Relaxed structures: Im-3m Li(110) on Pbam Ru5Si3(010)

15 cells of Li(110) on 6 of Ru5Si3(010), with [001] along [100]; the film is strained by +0.4% and −1.9% in the plane and +0.1% along its normal. The learned potential PET-MAD placed the film on the substrate, for up to three pairs of terminations. DFT then relaxed up to 6 Å on each side of the interface, with the rest of the substrate held and the rest of the film rigid, and the same atoms of each slab alone.

The interface (Li75Ru90Si54), relaxed in r2SCAN+rVV10:
219
Lattice="0 10.4631 0 -12.0485 -5.2316 0 0 0 38.4" pbc="T T F"
Si -10.042 -2.876 7.245
Ru -10.039 -0.363 7.16
Ru -6.023 -0.363 7.16
Ru -2.007 -0.363 7.16
Si -10.042 2.356 7.245
Si -6.026 2.356 7.245
Si -2.009 2.356 7.245
Ru -10.039 4.869 7.16
Ru -6.023 4.869 7.16
Ru -2.007 4.869 7.16
Si -6.026 7.587 7.245
Si -2.009 7.587 7.245
Ru -12.045 -4.47 7.929
Ru -12.045 0.761 7.929
Ru -8.029 0.761 7.929
Ru -4.013 0.761 7.929
Ru -8.029 5.993 7.929
Ru -4.013 5.993 7.929
Ru -8.034 -1.929 8.342
Ru -8.034 3.302 8.342
Ru -4.018 3.302 8.342
Ru -0.002 3.302 8.342
Ru -4.018 8.534 8.342
Ru -0.002 8.534 8.342
Si -10.039 -0.823 9.427
Si -6.023 -0.823 9.427
Si -2.007 -0.823 9.427
Si -10.039 4.409 9.427
Si -6.023 4.409 9.427
Si -2.007 4.409 9.427
Ru -10.04 -3.507 9.599
Ru -10.04 1.724 9.599
Ru -6.024 1.724 9.599
Ru -2.008 1.724 9.599
Ru -6.024 6.956 9.599
Ru -2.008 6.956 9.599
Ru -8.032 -0.031 10.543
Ru -4.016 -0.032 10.543
Ru -8.032 5.2 10.543
Ru -4.016 5.2 10.543
Ru 0 5.2 10.543
Ru 0 10.432 10.543
Si -8.032 -2.603 10.624
Si -8.032 2.628 10.624
Si -4.016 2.628 10.624
Si 0.001 2.628 10.624
Si -4.016 7.86 10.624
Si 0.001 7.86 10.624
Ru -10.04 -1.74 11.719
Ru -6.024 -1.74 11.719
Ru -10.04 3.492 11.719
Ru -6.024 3.492 11.719
Ru -2.007 3.492 11.719
Ru -2.007 8.724 11.719
Si -10.04 0.68 11.945
Si -6.024 0.68 11.945
Si -2.008 0.68 11.945
Si -10.04 5.912 11.945
Si -6.024 5.912 11.945
Si -2.008 5.912 11.945
Ru -8.032 -3.44 12.83
Ru -8.032 1.791 12.83
Ru -4.016 1.791 12.83
Ru 0 1.791 12.83
Ru -4.016 7.023 12.83
Ru 0 7.023 12.83
Ru -8.032 -0.824 13.279
Ru -4.016 -0.824 13.279
Ru -8.032 4.407 13.279
Ru -4.016 4.407 13.279
Ru 0 4.407 13.279
Ru 0 9.639 13.279
Si -10.04 -1.936 14.165
Si -6.024 -1.936 14.165
Si -10.04 3.296 14.165
Si -6.024 3.296 14.165
Si -2.008 3.296 14.165
Si -2.008 8.527 14.165
Ru -10.04 0.866 14.429
Ru -6.024 0.866 14.429
Ru -2.008 0.866 14.429
Ru -10.04 6.098 14.429
Ru -6.024 6.098 14.429
Ru -2.008 6.098 14.429
Ru -8.035 -2.612 15.472
Si -12.046 0.006 15.483
Si -8.037 -0.004 15.477
Si -4.002 -0.002 15.479
Si -0.008 0.003 15.48
Ru -8.033 2.621 15.471
Ru -4.017 2.621 15.478
Ru -0.002 2.619 15.48
Si -8.032 5.229 15.477
Si -4.021 5.231 15.477
Ru -4.008 7.853 15.477
Ru -0.003 7.853 15.488
Ru -6.016 -0.873 16.532
Ru -10.044 4.359 16.541
Ru -2.009 4.362 16.544
Ru -10.041 -0.864 16.561
Ru -2 -0.861 16.581
Ru -6.027 4.368 16.557
Si -10.038 -3.253 16.88
Si -10.043 1.976 16.918
Si -6.022 1.983 16.889
Si -2.009 1.974 16.902
Si -6.023 7.212 16.912
Si -2.005 7.212 16.894
Ru -12.033 -4.414 17.694
Ru -8.021 0.814 17.68
Ru -4.027 0.815 17.688
Ru -8.039 6.047 17.683
Ru -4.013 6.049 17.684
Ru -0.008 6.047 17.704
Ru -8.007 -1.809 18.155
Ru -12.026 3.423 18.217
Ru -8.059 3.419 18.159
Ru -4.001 3.425 18.175
Ru -0.027 3.423 18.167
Ru -4.025 8.652 18.178
Si -6.003 -0.556 18.93
Si -10.05 4.722 18.931
Si -10.04 -0.625 18.971
Si -2.004 -0.62 19.01
Si -6.037 4.625 18.959
Si -2.006 4.686 18.961
Ru -10.025 -3.395 19.351
Ru -10.031 1.712 19.373
Ru -2.02 1.738 19.354
Ru -6.015 1.794 19.354
Ru -6.024 6.969 19.374
Ru -2.013 7.037 19.363
Ru -7.984 -0.108 20.26
Ru -4.028 -0.087 20.285
Ru -8.051 5.134 20.264
Ru -4.034 5.143 20.274
Ru -0.003 5.132 20.305
Ru -12.041 5.177 20.31
Si -8.012 -2.709 20.395
Si -8.029 2.498 20.37
Si -4.003 2.505 20.414
Si -0.01 2.456 20.372
Si -4.016 7.708 20.409
Si -0.002 7.656 20.439
Li -10.098 3.637 21.274
Li -5.939 -1.575 21.369
Li -10.117 -1.495 21.392
Li -6.038 3.655 21.355
Li -1.926 3.677 21.411
Li -2.004 8.892 21.533
Li -9.931 -4.19 21.716
Li -2.149 6.241 21.731
Li -6.022 1.047 21.786
Li -2.113 1.054 21.802
Li -9.703 1.068 21.852
Li -6.166 6.263 21.88
Li -4.022 4.209 22.743
Li -8.018 -1.236 22.753
Li -8.125 3.945 22.813
Li -11.986 0.787 23.033
Li -11.93 -2.539 23.148
Li -11.814 4.616 23.064
Li -4.139 -0.78 23.367
Li -4.023 6.699 23.919
Li -4.371 2.062 24.235
Li -7.377 1.158 24.304
Li -9.192 6.314 24.402
Li -1.841 4.436 24.525
Li -9.99 -0.711 24.56
Li -1.697 0.891 24.605
Li -10.048 2.701 24.583
Li -6.266 4.638 24.581
Li -1.504 8.041 24.566
Li -6.621 -2.508 24.665
Li -11.711 -4.24 26.841
Li -9.302 -2.496 26.841
Li -11.711 -0.752 26.841
Li -6.892 -0.752 26.841
Li -2.072 -0.752 26.841
Li -9.302 0.991 26.841
Li -4.482 0.991 26.841
Li -11.711 2.735 26.841
Li -6.892 2.735 26.841
Li -2.072 2.735 26.841
Li -9.302 4.479 26.841
Li -4.482 4.479 26.841
Li -6.892 6.223 26.841
Li -2.072 6.223 26.841
Li -4.482 7.967 26.841
Li -11.714 -2.493 29.257
Li -6.895 -2.493 29.257
Li -9.305 -0.749 29.257
Li -4.485 -0.749 29.257
Li -11.714 0.995 29.257
Li -6.895 0.995 29.257
Li -2.076 0.995 29.257
Li -9.305 2.739 29.257
Li -4.485 2.739 29.257
Li -11.714 4.483 29.257
Li -6.895 4.483 29.257
Li -2.076 4.483 29.257
Li -9.305 6.226 29.257
Li -4.485 6.226 29.257
Li -2.076 7.97 29.257
Li -11.723 -4.234 31.619
Li -9.313 -2.49 31.619
Li -11.723 -0.746 31.619
Li -6.904 -0.746 31.619
Li -2.084 -0.746 31.619
Li -9.313 0.997 31.619
Li -4.494 0.997 31.619
Li -11.723 2.741 31.619
Li -6.904 2.741 31.619
Li -2.084 2.741 31.619
Li -9.313 4.485 31.619
Li -4.494 4.485 31.619
Li -6.904 6.229 31.619
Li -2.084 6.229 31.619
Li -4.494 7.973 31.619

The strained slab of Im-3m Li(110) alone (Li75), relaxed in r2SCAN+rVV10:
75
Lattice="0 10.4631 0 -12.0485 -5.2316 0 0 0 23.04" pbc="T T F"
Li -11.701 -4.235 6.746
Li -9.291 -2.491 6.746
Li -11.701 -0.747 6.746
Li -6.882 -0.747 6.746
Li -2.062 -0.747 6.746
Li -9.291 0.997 6.746
Li -4.472 0.997 6.746
Li -11.701 2.741 6.746
Li -6.882 2.741 6.746
Li -2.062 2.741 6.746
Li -9.291 4.484 6.746
Li -4.472 4.484 6.746
Li -6.882 6.228 6.746
Li -2.062 6.228 6.746
Li -4.472 7.972 6.746
Li -11.692 -2.494 9.105
Li -6.873 -2.494 9.105
Li -9.282 -0.75 9.105
Li -4.463 -0.75 9.105
Li -11.692 0.994 9.105
Li -6.873 0.994 9.105
Li -2.053 0.994 9.105
Li -9.282 2.738 9.105
Li -4.463 2.738 9.105
Li -11.692 4.482 9.105
Li -6.873 4.482 9.105
Li -2.053 4.482 9.105
Li -9.282 6.226 9.105
Li -4.463 6.226 9.105
Li -2.053 7.97 9.105
Li -11.688 -4.242 11.517
Li -9.278 -2.498 11.517
Li -11.688 -0.754 11.517
Li -6.869 -0.754 11.517
Li -2.049 -0.754 11.517
Li -9.278 0.99 11.517
Li -4.459 0.99 11.517
Li -11.688 2.734 11.517
Li -6.869 2.734 11.517
Li -2.049 2.734 11.517
Li -9.278 4.478 11.517
Li -4.459 4.478 11.517
Li -6.869 6.221 11.517
Li -2.049 6.221 11.517
Li -4.459 7.965 11.517
Li -11.691 -2.494 13.933
Li -6.872 -2.494 13.933
Li -9.281 -0.75 13.933
Li -4.462 -0.751 13.933
Li -11.691 0.993 13.933
Li -6.872 0.993 13.933
Li -2.052 0.993 13.933
Li -9.281 2.737 13.933
Li -4.462 2.737 13.933
Li -11.691 4.481 13.933
Li -6.872 4.481 13.933
Li -2.052 4.481 13.933
Li -9.281 6.225 13.933
Li -4.462 6.225 13.933
Li -2.052 7.969 13.933
Li -11.7 -4.236 16.294
Li -9.29 -2.492 16.294
Li -11.7 -0.748 16.294
Li -6.88 -0.748 16.294
Li -2.061 -0.748 16.294
Li -9.29 0.996 16.294
Li -4.471 0.996 16.294
Li -11.7 2.74 16.294
Li -6.88 2.74 16.294
Li -2.061 2.74 16.294
Li -9.29 4.484 16.294
Li -4.471 4.484 16.294
Li -6.88 6.228 16.294
Li -2.061 6.228 16.294
Li -4.471 7.971 16.294

The interface (Li75Ru90Si54), relaxed in r2SCAN+rVV10:
219
Lattice="0 10.4631 0 -12.0485 -5.2316 0 0 0 38.4" pbc="T T F"
Si -8.032 -0.038 6.791
Si -4.016 -0.038 6.791
Si -8.032 5.194 6.791
Si -4.016 5.194 6.791
Si 0.001 5.194 6.791
Si 0.001 10.425 6.791
Ru -12.047 -2.749 6.876
Ru -8.03 -2.749 6.876
Ru -12.047 2.482 6.876
Ru -8.03 2.482 6.876
Ru -4.014 2.482 6.876
Ru -4.014 7.714 6.876
Ru -10.039 -0.813 7.718
Ru -6.022 -0.813 7.718
Ru -2.006 -0.813 7.718
Ru -10.039 4.418 7.718
Ru -6.022 4.418 7.718
Ru -2.006 4.418 7.718
Si -10.038 -3.228 8.133
Si -10.038 2.003 8.133
Si -6.022 2.003 8.133
Si -2.006 2.003 8.133
Si -6.022 7.235 8.133
Si -2.006 7.235 8.133
Ru -8.032 0.781 9.014
Ru -4.016 0.781 9.014
Ru 0 0.781 9.014
Ru -8.032 6.012 9.014
Ru -4.016 6.012 9.014
Ru 0 6.012 9.014
Ru -8.034 -1.823 9.419
Ru -8.034 3.409 9.419
Ru -4.017 3.409 9.419
Ru -0.001 3.409 9.419
Ru -4.017 8.64 9.419
Ru -0.001 8.64 9.419
Si -10.04 -0.656 10.204
Si -6.023 -0.656 10.204
Si -2.007 -0.656 10.204
Si -10.04 4.576 10.204
Si -6.023 4.576 10.204
Si -2.007 4.576 10.204
Ru -10.04 -3.484 10.565
Ru -10.04 1.747 10.565
Ru -6.024 1.747 10.565
Ru -2.008 1.747 10.565
Ru -6.024 6.979 10.565
Ru -2.008 6.979 10.565
Si -8.032 -2.614 11.638
Ru -8.034 -0.013 11.626
Ru -4.017 -0.013 11.626
Si -8.032 2.618 11.638
Si -4.016 2.618 11.638
Si 0 2.618 11.638
Ru -8.034 5.219 11.626
Ru -4.017 5.219 11.626
Ru -0.001 5.219 11.626
Si -4.016 7.849 11.638
Si 0 7.849 11.638
Ru -0.001 10.45 11.626
Ru -10.04 -1.75 12.686
Ru -6.024 -1.75 12.686
Ru -10.04 3.482 12.686
Ru -6.024 3.482 12.686
Ru -2.008 3.482 12.686
Ru -2.008 8.714 12.686
Si -10.04 0.68 12.95
Si -6.024 0.68 12.95
Si -2.008 0.68 12.95
Si -10.04 5.912 12.95
Si -6.024 5.912 12.95
Si -2.008 5.912 12.95
Ru -8.032 -3.44 13.836
Ru -8.032 1.791 13.836
Ru -4.016 1.791 13.836
Ru 0 1.791 13.836
Ru -4.016 7.023 13.836
Ru 0 7.023 13.836
Ru -8.032 -0.824 14.285
Ru -4.016 -0.824 14.285
Ru -8.032 4.407 14.285
Ru -4.016 4.407 14.285
Ru 0 4.407 14.285
Ru 0 9.639 14.285
Si -6.031 -1.973 15.11
Si -10.035 -1.947 15.116
Si -10.042 3.207 15.077
Si -6.024 3.226 15.093
Si -2.02 3.243 15.1
Si -1.997 8.474 15.098
Ru -2.036 0.815 15.442
Ru -1.985 6.045 15.446
Ru -10.052 6.093 15.403
Ru -6.006 6.057 15.409
Ru -10.031 0.804 15.476
Ru -6.035 0.81 15.455
Ru -0.007 2.599 16.444
Ru -4.004 7.824 16.448
Ru -8.046 -2.619 16.521
Si -12.029 -0.044 16.532
Si -4.042 -0.046 16.524
Si -0.072 0.005 16.529
Ru -8.037 2.631 16.543
Ru -4.014 2.643 16.543
Si -3.96 5.208 16.538
Si -8.014 5.275 16.49
Ru -0.01 7.875 16.529
Si -8.034 -0.086 16.555
Ru -6.02 4.339 17.54
Ru -10.056 4.386 17.47
Ru -6.011 -0.981 17.618
Ru -1.941 4.301 17.638
Si -6.021 7.019 17.61
Ru -2.064 9.531 17.643
Si -10.053 -3.411 17.675
Ru -10.079 -0.972 17.651
Si -6.027 1.813 17.672
Si -1.994 1.823 17.659
Si -10.043 1.868 17.703
Si -2.021 7.05 17.68
Ru -12.008 0.842 18.736
Ru -8.046 0.799 18.746
Ru -4.045 0.805 18.734
Ru -0.013 0.869 18.78
Ru -8.032 6.019 18.756
Ru -4.012 6.063 18.785
Ru -11.971 3.519 19.098
Ru -8.096 3.494 19.089
Ru -4.054 3.495 19.172
Ru -8.065 -1.774 19.36
Ru -3.96 -1.621 19.718
Si -6.039 -0.13 19.839
Ru -0.008 3.619 19.764
Si -10.04 4.968 19.833
Si -10.036 -0.145 19.917
Si -1.96 -0.112 19.9
Si -6.063 5.005 19.864
Si -2.009 5.147 19.869
Ru -5.973 7.599 19.892
Ru -6.09 2.387 20.008
Ru -2.105 2.397 19.98
Ru -1.903 7.632 20.019
Ru -10.055 -2.98 20.059
Ru -10.003 2.326 20.114
Li -4.033 0.901 21.369
Li -0.056 6.007 21.405
Li -7.932 0.451 21.482
Li -0.264 1.417 21.543
Li -3.99 6.479 21.467
Li -7.79 7.02 21.574
Li -11.991 3.703 21.717
Li -4.495 3.652 21.836
Li -7.73 3.76 21.758
Li -5.555 -1.481 22.074
Li -1.518 3.818 22.105
Li -2.715 8.969 22.138
Li -10.445 -1.521 22.198
Li -9.927 5.598 22.354
Li -9.892 2.012 22.614
Li -2.631 1.89 24.131
Li -7.393 2.045 24.317
Li -7.635 -1.464 24.394
Li -2.633 5.598 24.367
Li -5.123 7.233 24.448
Li -0.326 7.342 24.372
Li -0.29 0.171 24.51
Li -5.117 0.279 24.504
Li -7.426 5.459 24.468
Li -9.919 -3.253 24.64
Li -0.255 3.747 24.701
Li -9.857 3.832 24.702
Li -4.937 3.78 24.666
Li -9.947 0.267 24.752
Li -2.788 9.015 24.825
Li -7.495 -3.209 27.006
Li -9.905 -1.465 27.006
Li -5.086 -1.465 27.006
Li -7.495 0.279 27.006
Li -2.676 0.279 27.006
Li -9.905 2.022 27.006
Li -5.086 2.022 27.006
Li -0.266 2.022 27.006
Li -7.495 3.766 27.006
Li -2.676 3.766 27.006
Li -9.905 5.51 27.006
Li -5.086 5.51 27.006
Li -0.266 5.51 27.006
Li -2.676 7.254 27.006
Li -0.266 8.998 27.006
Li -9.908 -3.206 29.422
Li -7.498 -1.462 29.422
Li -9.908 0.282 29.422
Li -5.089 0.282 29.422
Li -0.269 0.282 29.422
Li -7.498 2.026 29.422
Li -2.679 2.026 29.422
Li -9.908 3.77 29.422
Li -5.089 3.77 29.422
Li -0.269 3.77 29.422
Li -7.498 5.514 29.422
Li -2.679 5.514 29.422
Li -5.089 7.257 29.422
Li -0.269 7.257 29.422
Li -2.679 9.001 29.422
Li -7.507 -3.203 31.783
Li -9.917 -1.459 31.783
Li -5.098 -1.459 31.783
Li -7.507 0.285 31.783
Li -2.688 0.285 31.783
Li -9.917 2.028 31.783
Li -5.098 2.028 31.783
Li -0.278 2.028 31.783
Li -7.507 3.772 31.783
Li -2.688 3.772 31.783
Li -9.917 5.516 31.783
Li -5.098 5.516 31.783
Li -0.278 5.516 31.783
Li -2.688 7.26 31.783
Li -0.278 9.004 31.783

The interface (Li75Ru90Si54), relaxed in r2SCAN+rVV10:
219
Lattice="0 10.4631 0 -12.0485 -5.2316 0 0 0 38.4" pbc="T T F"
Ru -8.035 0.756 7.101
Ru -4.019 0.756 7.101
Ru -0.003 0.756 7.101
Ru -8.035 5.988 7.101
Ru -4.019 5.988 7.101
Ru -0.003 5.988 7.101
Ru -8.035 -1.786 7.298
Ru -8.035 3.445 7.298
Ru -4.019 3.445 7.298
Ru -0.002 3.445 7.298
Ru -4.019 8.677 7.298
Ru -0.002 8.677 7.298
Ru -10.041 -3.589 8.238
Si -10.042 -0.819 8.162
Si -6.026 -0.819 8.162
Si -2.01 -0.819 8.162
Ru -10.041 1.643 8.238
Ru -6.025 1.643 8.238
Ru -2.009 1.643 8.238
Si -10.042 4.412 8.162
Si -6.026 4.412 8.162
Si -2.01 4.412 8.162
Ru -6.025 6.874 8.238
Ru -2.009 6.874 8.238
Si -8.033 -2.579 9.496
Ru -8.032 0.028 9.544
Ru -4.016 0.028 9.544
Ru 0 0.028 9.544
Si -8.033 2.653 9.496
Si -4.017 2.653 9.496
Si -0.001 2.653 9.496
Ru -8.032 5.26 9.544
Ru -4.016 5.26 9.544
Ru 0 5.26 9.544
Si -4.017 7.884 9.496
Si -0.001 7.884 9.496
Ru -10.04 -1.79 10.501
Ru -6.024 -1.79 10.501
Ru -10.04 3.442 10.501
Ru -6.024 3.442 10.501
Ru -2.008 3.442 10.501
Ru -2.008 8.674 10.501
Si -10.041 0.65 10.863
Si -6.024 0.65 10.863
Si -2.008 0.65 10.863
Si -10.041 5.881 10.863
Si -6.024 5.881 10.863
Si -2.008 5.881 10.863
Ru -8.033 -3.429 11.703
Ru -8.033 1.802 11.703
Ru -4.017 1.803 11.703
Ru -0.001 1.803 11.703
Ru -4.017 7.034 11.703
Ru -0.001 7.034 11.703
Ru -8.032 -0.824 12.162
Ru -4.016 -0.824 12.162
Ru -8.032 4.407 12.162
Ru -4.016 4.407 12.162
Ru 0 4.407 12.162
Ru 0 9.639 12.162
Si -10.04 -1.936 13.047
Si -6.024 -1.936 13.047
Si -10.04 3.296 13.047
Si -6.024 3.296 13.047
Si -2.008 3.296 13.047
Si -2.008 8.527 13.047
Ru -10.04 0.866 13.312
Ru -6.024 0.866 13.312
Ru -2.008 0.866 13.312
Ru -10.04 6.098 13.312
Ru -6.024 6.098 13.312
Ru -2.008 6.098 13.312
Ru -8.032 -2.616 14.381
Si -8.032 0 14.381
Si -4.016 0 14.381
Si 0 0 14.381
Ru -8.032 2.616 14.381
Ru -4.016 2.616 14.381
Ru 0 2.616 14.381
Si -8.032 5.232 14.381
Si -4.016 5.232 14.381
Si 0 5.232 14.381
Ru -4.016 7.847 14.381
Ru 0 7.847 14.381
Ru -10.041 -0.87 15.44
Ru -6.026 -0.868 15.437
Ru -2.008 -0.87 15.437
Ru -10.043 4.368 15.438
Ru -2.006 4.37 15.445
Ru -6.028 4.367 15.452
Si -10.043 -3.306 15.679
Si -10.04 1.936 15.694
Si -6.027 1.923 15.659
Si -2.006 1.932 15.677
Si -6.027 7.152 15.67
Si -2.002 7.152 15.668
Ru -12.034 0.826 16.599
Ru -8.044 0.829 16.592
Ru -4.013 0.829 16.591
Ru -0.002 0.829 16.595
Ru -8.045 6.058 16.599
Ru -4.014 6.06 16.594
Ru -12.046 -1.783 17.041
Ru -8.037 -1.784 17.034
Ru -12.043 3.449 17.036
Ru -8.047 3.447 17.05
Ru -4.013 3.45 17.037
Ru -4.019 8.675 17.034
Si -10.043 -0.711 17.919
Si -6.023 -0.691 17.885
Si -2.008 -0.698 17.89
Si -10.046 4.532 17.914
Si -6.029 4.498 17.928
Si -2.002 4.522 17.918
Ru -6.031 1.759 18.137
Ru -1.995 6.977 18.148
Ru -10.048 -3.479 18.181
Ru -10.036 1.752 18.199
Ru -2.004 1.754 18.165
Ru -6.03 6.962 18.15
Ru -12.042 0.039 19.249
Ru -8.032 0.037 19.229
Ru -4.01 0.038 19.231
Ru -0.015 0.047 19.242
Ru -8.03 5.274 19.247
Ru -4.016 5.278 19.23
Si -8.047 -2.577 19.268
Si -4.024 2.628 19.261
Si -12.03 2.674 19.27
Si -8.032 2.656 19.304
Si -0.006 2.675 19.292
Si -4.006 7.859 19.261
Ru -6.012 -1.791 20.288
Ru -6.007 3.424 20.341
Ru -2.003 8.661 20.319
Ru -10.041 -1.776 20.38
Si -6.022 0.772 20.353
Si -2.024 0.795 20.424
Ru -10.027 3.443 20.395
Ru -2.048 3.436 20.352
Si -10.055 5.986 20.398
Si -6.026 6.027 20.416
Si -2.008 6.013 20.391
Si -10.002 0.769 20.459
Li -8.134 -3.371 21.64
Li -12.022 1.77 21.563
Li -4.125 1.76 21.619
Li -3.967 7.003 21.619
Li -12.028 -3.365 21.672
Li -3.987 -0.815 21.727
Li -7.887 -0.706 21.729
Li -7.857 1.866 21.732
Li -4.097 4.487 21.731
Li -0.061 9.729 21.723
Li -7.901 4.51 21.774
Li -0.181 4.503 21.771
Li -6.007 -2.556 22.738
Li -10.067 2.63 22.947
Li -1.861 7.879 22.9
Li -2.182 2.771 22.959
Li -10.034 -1.251 23.133
Li -10.055 5.973 23.271
Li -5.761 2.74 23.648
Li -5.737 -0.175 24.079
Li -2.404 0.229 24.054
Li -2.542 5.218 24.116
Li -5.735 5.612 24.138
Li -11.841 0.799 24.547
Li -12.029 -2.683 24.614
Li -8.038 -2.667 24.626
Li -8.448 0.82 24.595
Li -11.938 4.086 24.583
Li -8.287 4.145 24.605
Li -3.846 7.967 24.625
Li -10.24 -2.694 26.831
Li -7.83 -0.95 26.831
Li -3.011 -0.95 26.831
Li -10.24 0.794 26.831
Li -5.42 0.794 26.831
Li -0.601 0.794 26.831
Li -7.83 2.538 26.831
Li -3.011 2.538 26.831
Li -10.24 4.282 26.831
Li -5.42 4.282 26.831
Li -0.601 4.282 26.831
Li -7.83 6.026 26.831
Li -3.011 6.026 26.831
Li -5.42 7.77 26.831
Li -0.601 7.77 26.831
Li -10.243 -4.434 29.248
Li -7.833 -2.69 29.248
Li -10.243 -0.946 29.248
Li -5.423 -0.946 29.248
Li -7.833 0.798 29.248
Li -3.014 0.798 29.248
Li -10.243 2.541 29.248
Li -5.423 2.541 29.248
Li -0.604 2.541 29.248
Li -7.833 4.285 29.248
Li -3.014 4.285 29.248
Li -5.423 6.029 29.248
Li -0.604 6.029 29.248
Li -3.014 7.773 29.248
Li -0.604 9.517 29.248
Li -10.252 -2.688 31.609
Li -7.842 -0.944 31.609
Li -3.023 -0.944 31.609
Li -10.252 0.8 31.609
Li -5.432 0.8 31.609
Li -0.613 0.8 31.609
Li -7.842 2.544 31.609
Li -3.023 2.544 31.609
Li -10.252 4.288 31.609
Li -5.432 4.288 31.609
Li -0.613 4.288 31.609
Li -7.842 6.032 31.609
Li -3.023 6.032 31.609
Li -5.432 7.776 31.609
Li -0.613 7.776 31.609
